Relaxed surfaces of Fe2O3 (R-3c)

Miller indices refer to the conventional cell with roughly a = 5.0 Å, c = 13.8 Å. A slab's termination, or an adsorbate's site, needn't be the most stable one. Unless it was free, the lattice is the bulk crystal's, which may come from another functional.

A (01-12) slab with H added as an adsorbate (Fe8HO12, net moment 1 μB), relaxed in r2SCAN+U with the first 6 atoms held:
21
Lattice="5.0481 0 0 0 5.4414 0 0 0 20.0875" pbc="T T F"
O 3.334 1.187 5.886
O 4.243 3.908 5.884
Fe 4.876 2.147 6.296
Fe 2.699 4.866 6.294
O 0.993 0.614 6.842
O 1.535 3.332 6.845
Fe 0.051 4.578 7.616
Fe 2.446 1.815 7.686
O 4.241 2.503 8.153
O 3.324 5.272 8.178
O 0.834 4.344 9.328
O 1.758 1.699 9.49
Fe 0.008 2.663 9.876
Fe 2.425 5.068 9.936
O 3.557 3.709 10.749
O 4.289 1.218 11.329
Fe 2.411 2.095 11.339
O 1.848 0.309 11.677
O 0.879 3.049 11.832
Fe 0.099 4.837 11.772
H 4.885 1.825 11.867

A (01-12) slab with H added as an adsorbate (Fe8HO12, net moment 1 μB), relaxed in r2SCAN+U with the first 6 atoms held:
21
Lattice="5.0481 0 0 0 5.4414 0 0 0 20.0875" pbc="T T F"
O 3.334 1.187 5.886
O 4.243 3.908 5.884
Fe 4.876 2.147 6.296
Fe 2.699 4.866 6.294
O 0.993 0.614 6.842
O 1.535 3.332 6.845
Fe 2.462 1.827 7.66
Fe 0.062 4.546 7.652
O 4.252 2.534 8.103
O 3.327 5.25 8.167
O 1.898 1.703 9.497
O 0.722 4.485 9.481
Fe 4.963 2.49 9.881
Fe 2.452 5.142 9.894
O 3.487 3.772 10.822
Fe 2.39 2.153 11.338
Fe 0.145 4.769 11.413
O 4.196 1.133 11.508
O 1.715 0.348 11.649
O 0.838 3.062 11.867
H 4.844 1.732 11.973
